Relaxed structures from a DFT study of HfCp(NMe2)3 adsorbed on bare β-Mo2N(001)

They can include metastable forms and reference structures, such as a clean host or a free molecule. Learned potentials proposed many of the starting structures, and made any amorphous part.

A slab (C11H23HfMo64N35), relaxed in r2SCAN+rVV10 with the first 48 atoms held:
134
Lattice="12.0144 0 0 0 12.0144 0 0 0 30" pbc="T T F"
Mo 3.004 0 5
Mo 9.011 0 5
Mo 0 3.004 5
Mo 6.007 3.004 5
Mo 3.004 6.007 5
Mo 9.011 6.007 5
Mo 0 9.011 5
Mo 6.007 9.011 5
N 4.505 1.502 5.111
N 10.513 1.502 5.111
N 1.502 4.505 5.111
N 7.509 4.505 5.111
N 4.505 7.509 5.111
N 10.513 7.509 5.111
N 1.502 10.513 5.111
N 7.509 10.513 5.111
Mo 0 0 5.221
Mo 6.007 0 5.221
Mo 3.004 3.004 5.221
Mo 9.011 3.004 5.221
Mo 0 6.007 5.221
Mo 6.007 6.007 5.221
Mo 3.004 9.011 5.221
Mo 9.011 9.011 5.221
Mo 1.502 1.502 6.975
Mo 7.509 1.502 6.975
Mo 4.505 4.505 6.975
Mo 10.513 4.505 6.975
Mo 1.502 7.509 6.975
Mo 7.509 7.509 6.975
Mo 4.505 10.513 6.975
Mo 10.513 10.513 6.975
N 3.004 0 7.085
N 9.011 0 7.085
N 0 3.004 7.085
N 6.007 3.004 7.085
N 3.004 6.007 7.085
N 9.011 6.007 7.085
N 0 9.011 7.085
N 6.007 9.011 7.085
Mo 4.505 1.502 7.196
Mo 10.513 1.502 7.196
Mo 1.502 4.505 7.196
Mo 7.509 4.505 7.196
Mo 4.505 7.509 7.196
Mo 10.513 7.509 7.196
Mo 1.502 10.513 7.196
Mo 7.509 10.513 7.196
N 4.508 10.517 9.046
N 1.508 1.506 9.05
N 7.498 1.493 9.058
N 4.5 4.494 9.057
N 10.513 4.495 9.086
N 1.509 7.511 9.077
N 7.5 7.507 9.084
N 10.517 10.518 9.077
Mo 0.035 0.025 9.162
Mo 2.989 2.969 9.154
Mo 8.997 2.993 9.193
Mo 5.997 5.992 9.194
Mo 12.012 6.015 9.186
Mo 3.03 9.042 9.156
Mo 9.018 9.008 9.185
Mo 5.973 11.997 9.153
Mo 9.009 0.004 9.302
Mo 0.009 2.987 9.33
Mo 6.04 3.035 9.285
Mo 3.009 6.002 9.302
Mo 9.014 6.009 9.301
Mo 5.997 9.018 9.327
Mo 11.996 8.99 9.29
Mo 2.981 11.991 9.296
Mo 7.542 4.54 10.947
Mo 10.514 1.493 10.965
Mo 1.517 4.518 10.955
Mo 4.495 7.512 10.965
Mo 10.515 7.511 10.964
Mo 1.475 10.478 10.985
Mo 7.523 10.526 10.954
Mo 4.559 1.556 11.068
Mo 7.565 1.577 11.061
Mo 10.543 4.512 11.067
Mo 4.575 4.555 11.061
Mo 1.457 7.458 11.06
Mo 7.519 7.536 11.064
Mo 10.472 10.468 11.059
Mo 1.569 1.341 11.169
N 2.985 3.054 11.237
Mo 4.37 10.578 11.162
N 6.064 12.004 11.233
N 2.966 8.971 11.255
N 11.972 11.973 11.264
N 9.054 3.046 11.378
N 6.047 6.047 11.377
N 11.996 6.005 11.394
N 9.013 8.993 11.391
H 7.049 2.49 13.042
H 5.433 4.059 13.063
N 5.008 1.999 13.284
N 1.506 1.339 13.432
H 1.89 3.437 13.431
H 6.176 9.23 13.422
N 4.464 10.464 13.409
H 6.541 10.956 13.38
H 6.739 0.758 13.462
H 11.47 0.777 13.529
H 0.19 2.987 13.513
H 3.712 3.687 13.476
H 4.013 8.386 13.473
C 6.416 1.782 13.63
C 4.745 3.396 13.643
H 2.625 9.444 13.72
H 0.588 11.457 13.717
Hf 3.556 0.479 13.808
C 5.863 10.211 13.804
C 1.194 2.715 13.864
C 3.69 9.331 13.939
C 0.424 0.495 13.966
H 6.622 2.043 14.675
H 5.001 3.601 14.689
H 6.009 10.212 14.89
H 1.217 2.838 14.953
H 3.824 9.214 15.017
H 0.33 0.592 15.051
C 4.773 0.671 16.119
C 3.758 1.662 16.135
H 1.992 10.851 16.137
C 4.144 11.432 16.136
C 2.746 11.624 16.115
H 5.838 0.835 16.151
C 2.521 1.004 16.159
H 1.562 1.483 16.236
H 3.899 2.73 16.183
H 4.649 10.485 16.191

A slab (C11H23HfMo64N35), relaxed in r2SCAN+rVV10 with the first 48 atoms held:
134
Lattice="12.0144 0 0 0 12.0144 0 0 0 30" pbc="T T F"
Mo 3.004 0 5
Mo 9.011 0 5
Mo 0 3.004 5
Mo 6.007 3.004 5
Mo 3.004 6.007 5
Mo 9.011 6.007 5
Mo 0 9.011 5
Mo 6.007 9.011 5
N 4.505 1.502 5.111
N 10.513 1.502 5.111
N 1.502 4.505 5.111
N 7.509 4.505 5.111
N 4.505 7.509 5.111
N 10.513 7.509 5.111
N 1.502 10.513 5.111
N 7.509 10.513 5.111
Mo 0 0 5.221
Mo 6.007 0 5.221
Mo 3.004 3.004 5.221
Mo 9.011 3.004 5.221
Mo 0 6.007 5.221
Mo 6.007 6.007 5.221
Mo 3.004 9.011 5.221
Mo 9.011 9.011 5.221
Mo 1.502 1.502 6.975
Mo 7.509 1.502 6.975
Mo 4.505 4.505 6.975
Mo 10.513 4.505 6.975
Mo 1.502 7.509 6.975
Mo 7.509 7.509 6.975
Mo 4.505 10.513 6.975
Mo 10.513 10.513 6.975
N 3.004 0 7.085
N 9.011 0 7.085
N 0 3.004 7.085
N 6.007 3.004 7.085
N 3.004 6.007 7.085
N 9.011 6.007 7.085
N 0 9.011 7.085
N 6.007 9.011 7.085
Mo 4.505 1.502 7.196
Mo 10.513 1.502 7.196
Mo 1.502 4.505 7.196
Mo 7.509 4.505 7.196
Mo 4.505 7.509 7.196
Mo 10.513 7.509 7.196
Mo 1.502 10.513 7.196
Mo 7.509 10.513 7.196
N 1.537 1.538 9.096
N 7.503 1.513 9.063
N 4.489 4.49 9.054
N 10.523 4.496 9.06
Mo 5.997 5.999 9.097
N 1.515 7.503 9.07
N 7.502 7.503 9.066
N 4.496 10.521 9.059
N 10.524 10.522 9.092
Mo 0.015 0.018 9.185
Mo 6 0.013 9.152
Mo 9.009 2.999 9.182
Mo 0.016 5.999 9.164
Mo 3.003 9.013 9.186
Mo 9.004 9.004 9.179
Mo 3.002 0.013 9.321
Mo 9.015 0.003 9.298
Mo 0.016 3.006 9.326
Mo 3.025 3.035 9.335
Mo 5.985 3.014 9.332
Mo 3.012 5.987 9.335
Mo 9.02 6.008 9.288
Mo 0 9.012 9.299
Mo 6.003 9.02 9.291
Mo 10.483 1.484 10.943
Mo 7.533 4.512 10.942
Mo 4.51 7.528 10.947
Mo 1.483 10.482 10.949
Mo 7.519 1.505 11.048
Mo 10.471 4.516 11.046
Mo 10.506 7.513 10.962
Mo 7.513 10.506 10.958
Mo 1.421 1.407 11.087
Mo 4.517 1.464 11.077
Mo 1.46 4.501 11.094
Mo 1.492 7.519 11.051
Mo 7.569 7.57 11.051
Mo 4.499 10.48 11.05
Mo 10.501 10.505 11.077
Mo 4.564 4.566 11.176
N 6.056 6.052 11.179
N 11.974 6.029 11.294
N 6.031 11.975 11.274
N 9.011 2.994 11.375
N 2.988 9.007 11.378
N 9.03 9.03 11.38
N 11.966 11.967 11.396
N 2.951 2.945 11.514
H 11.193 3.846 13.246
N 4.429 1.3 13.327
H 6.482 1.836 13.307
H 0.235 2.427 13.322
N 1.264 4.29 13.348
H 6.852 5.304 13.304
H 5.138 6.943 13.266
H 4.213 11.193 13.28
H 2.686 0.089 13.371
N 4.781 4.856 13.387
H 1.623 6.381 13.496
H 3.427 6.487 13.495
C 3.722 0.078 13.717
H 6.168 0.155 13.724
Hf 3.312 3.291 13.69
C 0.114 3.45 13.695
H 6.478 3.612 13.708
H 11.972 5.908 13.745
C 4.447 6.235 13.769
C 5.802 1.175 13.86
C 6.162 4.639 13.852
C 0.991 5.612 13.946
H 11.937 3.407 14.774
H 4.589 6.402 14.844
H 3.734 11.913 14.799
H 5.885 1.435 14.919
H 6.267 4.899 14.912
H 1.151 5.639 15.028
H 1.674 1.423 15.801
C 2.391 2.228 15.879
H 4.336 1.172 16.049
C 3.792 2.098 16.016
C 2.098 3.603 16.014
C 4.356 3.372 16.145
H 1.114 4.032 16.052
C 3.298 4.316 16.139
H 5.405 3.582 16.28
H 3.385 5.383 16.271

A slab (C11H23HfMo64N35), relaxed in r2SCAN+rVV10 with the first 48 atoms held:
134
Lattice="12.0144 0 0 0 12.0144 0 0 0 30" pbc="T T F"
Mo 3.004 0 5
Mo 9.011 0 5
Mo 0 3.004 5
Mo 6.007 3.004 5
Mo 3.004 6.007 5
Mo 9.011 6.007 5
Mo 0 9.011 5
Mo 6.007 9.011 5
N 4.505 1.502 5.111
N 10.513 1.502 5.111
N 1.502 4.505 5.111
N 7.509 4.505 5.111
N 4.505 7.509 5.111
N 10.513 7.509 5.111
N 1.502 10.513 5.111
N 7.509 10.513 5.111
Mo 0 0 5.221
Mo 6.007 0 5.221
Mo 3.004 3.004 5.221
Mo 9.011 3.004 5.221
Mo 0 6.007 5.221
Mo 6.007 6.007 5.221
Mo 3.004 9.011 5.221
Mo 9.011 9.011 5.221
Mo 1.502 1.502 6.975
Mo 7.509 1.502 6.975
Mo 4.505 4.505 6.975
Mo 10.513 4.505 6.975
Mo 1.502 7.509 6.975
Mo 7.509 7.509 6.975
Mo 4.505 10.513 6.975
Mo 10.513 10.513 6.975
N 3.004 0 7.085
N 9.011 0 7.085
N 0 3.004 7.085
N 6.007 3.004 7.085
N 3.004 6.007 7.085
N 9.011 6.007 7.085
N 0 9.011 7.085
N 6.007 9.011 7.085
Mo 4.505 1.502 7.196
Mo 10.513 1.502 7.196
Mo 1.502 4.505 7.196
Mo 7.509 4.505 7.196
Mo 4.505 7.509 7.196
Mo 10.513 7.509 7.196
Mo 1.502 10.513 7.196
Mo 7.509 10.513 7.196
N 1.518 7.534 9.038
N 4.481 10.497 9.038
N 1.507 1.493 9.056
N 7.502 1.493 9.076
N 4.495 4.506 9.084
N 10.521 4.513 9.076
N 7.508 7.52 9.083
N 10.521 10.507 9.054
Mo 0.003 12.013 9.078
Mo 2.994 2.987 9.198
Mo 9.005 3.009 9.18
Mo 0.025 6.033 9.16
Mo 6.01 6.004 9.179
Mo 9.028 9.022 9.199
Mo 5.982 11.989 9.16
Mo 0.009 3.005 9.292
Mo 6.007 3.001 9.298
Mo 3.012 6.044 9.337
Mo 9.013 6.007 9.297
Mo 0.011 8.987 9.328
Mo 2.984 9.032 9.279
Mo 5.971 9.002 9.337
Mo 3.027 12.003 9.326
Mo 9.01 12.004 9.293
Mo 10.509 1.507 10.936
Mo 4.524 1.527 10.954
Mo 1.505 4.492 10.952
Mo 7.513 4.5 10.965
Mo 4.522 7.49 11.011
Mo 10.486 7.486 10.953
Mo 7.519 10.508 10.953
Mo 1.548 1.548 11.055
Mo 7.561 1.52 11.058
Mo 4.551 4.506 11.063
Mo 10.494 4.453 11.058
Mo 7.508 7.461 11.062
Mo 10.473 10.469 11.057
Mo 1.449 10.565 11.085
N 11.974 0.044 11.157
Mo 1.46 7.454 11.152
Mo 4.555 10.553 11.152
N 6.049 0.034 11.281
N 11.98 5.961 11.282
N 3.037 3.033 11.387
N 9.005 3.008 11.383
N 6.029 5.984 11.39
N 8.982 8.978 11.383
N 3.045 8.966 11.488
H 1.92 5.17 13.249
H 6.851 10.093 13.22
H 11.113 11.227 13.235
H 0.773 0.859 13.269
N 1.176 10.787 13.328
H 4.277 0.458 13.435
H 3.397 6.143 13.409
N 1.603 7.276 13.368
H 11.528 7.694 13.378
H 5.887 8.608 13.38
H 11.519 9.487 13.443
N 4.745 10.397 13.366
H 2.477 0.426 13.616
C 2.357 6.071 13.734
Hf 2.72 9.288 13.68
C 5.957 9.647 13.711
C 11.804 10.498 13.716
C 1.444 0.142 13.788
H 5.954 0.074 13.757
H 11.947 6.052 13.808
C 0.245 7.093 13.926
C 4.929 11.749 13.933
H 2.333 5.862 14.811
H 6.184 9.666 14.784
H 11.644 10.635 14.792
H 1.216 0.258 14.855
H 0.167 7.359 14.984
H 4.733 11.799 15.008
H 4.421 7.512 15.798
C 3.68 8.295 15.871
H 1.771 7.18 16.043
C 2.283 8.122 16.004
C 3.931 9.679 15.996
H 4.9 10.139 16.026
C 1.679 9.38 16.119
C 2.71 10.354 16.112
H 2.591 11.419 16.235
H 0.625 9.561 16.252

A slab (C11H23HfMo64N35), relaxed in rev-vdW-DF2 with the first 48 atoms held:
134
Lattice="12.0456 0 0 0 12.0456 0 0 0 30.078" pbc="T T F"
Mo 3.012 0 5.013
Mo 9.034 0 5.013
Mo 0 3.012 5.013
Mo 6.023 3.012 5.013
Mo 3.012 6.023 5.013
Mo 9.034 6.023 5.013
Mo 0 9.034 5.013
Mo 6.023 9.034 5.013
N 4.517 1.506 5.124
N 10.54 1.506 5.124
N 1.506 4.517 5.124
N 7.529 4.517 5.124
N 4.517 7.529 5.124
N 10.54 7.529 5.124
N 1.506 10.54 5.124
N 7.529 10.54 5.124
Mo 0 0 5.235
Mo 6.023 0 5.235
Mo 3.012 3.012 5.235
Mo 9.034 3.012 5.235
Mo 0 6.023 5.235
Mo 6.023 6.023 5.235
Mo 3.012 9.034 5.235
Mo 9.034 9.034 5.235
Mo 1.506 1.506 6.993
Mo 7.529 1.506 6.993
Mo 4.517 4.517 6.993
Mo 10.54 4.517 6.993
Mo 1.506 7.529 6.993
Mo 7.529 7.529 6.993
Mo 4.517 10.54 6.993
Mo 10.54 10.54 6.993
N 3.012 0 7.103
N 9.034 0 7.103
N 0 3.012 7.103
N 6.023 3.012 7.103
N 3.012 6.023 7.103
N 9.034 6.023 7.103
N 0 9.034 7.103
N 6.023 9.034 7.103
Mo 4.517 1.506 7.215
Mo 10.54 1.506 7.215
Mo 1.506 4.517 7.215
Mo 7.529 4.517 7.215
Mo 4.517 7.529 7.215
Mo 10.54 7.529 7.215
Mo 1.506 10.54 7.215
Mo 7.529 10.54 7.215
N 1.51 1.506 9.074
N 7.517 1.499 9.085
N 4.511 4.506 9.085
N 10.542 4.509 9.107
N 1.509 7.529 9.098
N 7.52 7.53 9.107
N 4.518 10.545 9.075
N 10.54 10.544 9.098
Mo 0.025 0.021 9.175
Mo 2.996 2.973 9.2
Mo 9.026 3.006 9.21
Mo 6.017 6.014 9.21
Mo 12.043 6.028 9.206
Mo 9.04 9.032 9.206
Mo 3.032 9.059 9.174
Mo 5.985 12.03 9.2
Mo 9.03 0.003 9.32
Mo 0.011 2.997 9.347
Mo 6.045 3.034 9.306
Mo 3.014 6.018 9.32
Mo 9.034 6.022 9.32
Mo 6.007 9.045 9.347
Mo 12.03 9.02 9.309
Mo 2.991 12.025 9.319
Mo 10.541 1.497 11.002
Mo 1.515 4.535 10.995
Mo 7.558 4.546 10.985
Mo 4.509 7.528 11.001
Mo 10.541 7.529 11.004
Mo 1.478 10.514 11.019
Mo 7.546 10.549 10.996
Mo 4.569 1.556 11.119
Mo 7.575 1.56 11.09
Mo 10.561 4.523 11.096
Mo 4.573 4.564 11.09
Mo 1.463 7.49 11.088
Mo 7.534 7.55 11.096
Mo 10.5 10.498 11.089
Mo 1.575 1.383 11.201
Mo 4.389 10.607 11.201
N 2.999 3.067 11.289
N 2.978 9.001 11.271
N 6.077 12.031 11.291
N 12.014 12.013 11.274
N 9.066 3.042 11.391
N 12.028 6.024 11.406
N 6.054 6.054 11.39
N 9.035 9.016 11.407
H 7.083 2.442 13.109
H 5.485 4.06 13.095
N 5.016 2.002 13.338
H 6.721 0.709 13.536
H 11.434 0.915 13.524
N 1.468 1.41 13.46
H 0.2 3.111 13.487
H 1.932 3.505 13.476
H 3.747 3.725 13.528
H 3.855 8.432 13.523
H 6.069 9.208 13.51
N 4.389 10.503 13.463
H 6.49 10.932 13.493
C 6.421 1.749 13.698
C 4.783 3.411 13.69
H 2.492 9.552 13.724
H 0.484 11.579 13.739
Hf 3.514 0.512 13.858
C 1.188 2.803 13.88
C 5.772 10.202 13.897
C 0.349 0.6 13.981
C 3.554 9.398 13.976
H 5.049 3.62 14.743
H 6.626 2.012 14.752
H 1.168 2.927 14.978
H 5.887 10.186 14.995
H 0.236 0.71 15.072
H 3.65 9.284 15.068
C 4.712 0.677 16.182
H 5.789 0.812 16.226
C 2.462 1.078 16.196
C 3.724 1.701 16.18
H 3.899 2.772 16.223
H 1.865 10.963 16.187
C 4.043 11.484 16.202
C 2.647 11.719 16.166
H 1.511 1.589 16.265
H 4.521 10.516 16.274

A slab (C11H23HfMo64N35), relaxed in vdW-DF2 with the first 48 atoms held:
134
Lattice="12.3616 0 0 0 12.3616 0 0 0 30.867" pbc="T T F"
Mo 3.091 0 5.144
Mo 9.271 0 5.144
Mo 0 3.091 5.144
Mo 6.181 3.091 5.144
Mo 3.091 6.181 5.144
Mo 9.271 6.181 5.144
Mo 0 9.271 5.144
Mo 6.181 9.271 5.144
N 4.635 1.545 5.259
N 10.817 1.545 5.259
N 1.545 4.635 5.259
N 7.726 4.635 5.259
N 4.635 7.726 5.259
N 10.817 7.726 5.259
N 1.545 10.817 5.259
N 7.726 10.817 5.259
Mo 0 0 5.372
Mo 6.181 0 5.372
Mo 3.091 3.091 5.372
Mo 9.271 3.091 5.372
Mo 0 6.181 5.372
Mo 6.181 6.181 5.372
Mo 3.091 9.271 5.372
Mo 9.271 9.271 5.372
Mo 1.545 1.545 7.177
Mo 7.726 1.545 7.177
Mo 4.635 4.635 7.177
Mo 10.817 4.635 7.177
Mo 1.545 7.726 7.177
Mo 7.726 7.726 7.177
Mo 4.635 10.817 7.177
Mo 10.817 10.817 7.177
N 3.091 0 7.29
N 9.271 0 7.29
N 0 3.091 7.29
N 6.181 3.091 7.29
N 3.091 6.181 7.29
N 9.271 6.181 7.29
N 0 9.271 7.29
N 6.181 9.271 7.29
Mo 4.635 1.545 7.404
Mo 10.817 1.545 7.404
Mo 1.545 4.635 7.404
Mo 7.726 4.635 7.404
Mo 4.635 7.726 7.404
Mo 10.817 7.726 7.404
Mo 1.545 10.817 7.404
Mo 7.726 10.817 7.404
N 1.553 1.548 9.33
N 7.702 1.533 9.34
N 4.623 4.612 9.341
N 4.638 10.824 9.332
N 10.822 10.825 9.348
Mo 0.033 0.027 9.418
N 10.82 4.623 9.365
N 1.555 7.731 9.35
N 7.716 7.73 9.364
Mo 3.121 9.306 9.429
Mo 3.074 3.025 9.488
Mo 9.262 3.086 9.456
Mo 6.177 6.173 9.456
Mo 12.358 6.186 9.454
Mo 9.279 9.268 9.453
Mo 6.117 12.347 9.479
Mo 9.266 0 9.597
Mo 0.015 3.075 9.647
Mo 6.214 3.124 9.594
Mo 3.089 6.174 9.599
Mo 9.271 6.18 9.609
Mo 12.329 9.238 9.588
Mo 6.164 9.283 9.646
Mo 3.075 12.346 9.617
Mo 10.815 1.527 11.296
Mo 1.573 4.657 11.303
Mo 7.754 4.665 11.287
Mo 4.618 7.723 11.298
Mo 10.816 7.725 11.308
Mo 1.497 10.769 11.308
Mo 7.747 10.845 11.299
Mo 7.811 1.62 11.383
Mo 10.844 4.631 11.409
Mo 4.706 4.714 11.384
Mo 1.476 7.661 11.394
Mo 7.721 7.753 11.408
Mo 10.748 10.744 11.393
Mo 1.633 1.388 11.528
Mo 4.694 1.6 11.469
Mo 4.476 10.893 11.529
N 3.085 3.171 11.626
N 3.043 9.218 11.573
N 12.312 12.319 11.557
N 6.26 12.356 11.614
N 9.31 3.134 11.711
N 6.222 6.216 11.711
N 12.33 6.17 11.723
N 9.258 9.238 11.722
H 7.208 2.424 13.651
H 5.483 4.12 13.667
N 5.118 2.021 13.843
N 1.535 1.321 13.891
H 6.151 9.491 13.938
N 4.457 10.791 13.889
H 11.841 0.696 13.95
H 0.199 2.985 13.969
H 1.901 3.436 13.988
H 3.882 8.722 13.962
H 6.565 11.203 13.955
H 6.823 0.733 14.068
H 3.801 3.7 14.084
H 0.638 11.744 14.124
C 6.537 1.766 14.233
C 4.839 3.432 14.245
H 2.544 9.85 14.157
Hf 3.617 0.503 14.327
C 5.856 10.469 14.334
C 0.443 0.423 14.394
C 1.184 2.706 14.359
C 3.593 9.68 14.408
H 6.71 2.015 15.286
H 5.089 3.599 15.299
H 5.95 10.431 15.424
H 0.338 0.492 15.479
H 1.147 2.783 15.45
H 3.685 9.579 15.493
C 2.753 11.958 16.738
C 4.775 0.694 16.78
H 5.835 0.881 16.842
C 2.502 0.993 16.784
C 3.739 1.675 16.782
H 3.866 2.744 16.843
H 4.677 10.842 16.84
H 2.011 11.174 16.755
C 4.163 11.783 16.777
H 1.534 1.455 16.85
